Relaxed crystal structures

KAgSe (P63/mmc), relaxed in r2SCAN:
{"group": "P6_3/mmc", "cell": {"a": 4.539, "c": 9.172}, "sites": [["K", "2a", 0, 0, 0], ["Ag", "2c", "1/3", "2/3", 0.25], ["Se", "2d", "1/3", "2/3", 0.75]]}

LaAgSe (P63/mmc), relaxed in r2SCAN:
{"group": "P6_3/mmc", "cell": {"a": 5.362, "c": 6.049}, "sites": [["Ag", "2a", 0, 0, 0], ["La", "2c", "1/3", "2/3", 0.25], ["Se", "2d", "1/3", "2/3", 0.75]]}

Ag3AsSe4 (I-42m), relaxed in r2SCANh:
{"group": "I-42m", "cell": {"a": 6.012, "c": 11.565}, "sites": [["As", "2a", 0, 0, 0], ["Ag", "2b", 0, 0, 0.5], ["Ag", "4d", 0, 0.5, 0.25], ["Se", "8i", 0.2258, 0.2258, 0.1175]]}

LiAgSe (F-43m), relaxed in r2SCAN:
{"group": "F-43m", "cell": {"a": 6.227}, "sites": [["Se", "4a", 0, 0, 0], ["Ag", "4c", 0.25, 0.25, 0.25], ["Li", "4d", 0.75, 0.75, 0.75]]}

Ag2SnSe3 (Cc), relaxed in r2SCAN:
{"group": "Cc", "cell": {"a": 7.075, "b": 13.084, "c": 7.08, "beta": 100.62}, "sites": [["Ag", "4a", 0.371, 0.2477, 0.616], ["Ag", "4a", 0.4762, 0.3711, 0.2722], ["Sn", "4a", 0.3887, 0.0793, 0.1676], ["Se", "4a", 0.0492, 0.4215, 0.0307], ["Se", "4a", 1.0281, 0.0657, 1.1212], ["Se", "4a", 0.4957, 0.2381, 1.0137]]}

Ag2PbSe3 (Cc), relaxed in r2SCAN:
{"group": "Cc", "cell": {"a": 7.475, "b": 13.02, "c": 7.537, "beta": 109.49}, "sites": [["Ag", "4a", 0.371, 0.245, 0.616], ["Ag", "4a", 0.3971, 0.4172, 0.1294], ["Pb", "4a", 0.3663, 0.0891, 0.1058], ["Se", "4a", 0.0134, 0.4157, -0.0057], ["Se", "4a", -0.011, 0.0868, -0.0037], ["Se", "4a", 0.5001, 0.2541, -0.0151]]}
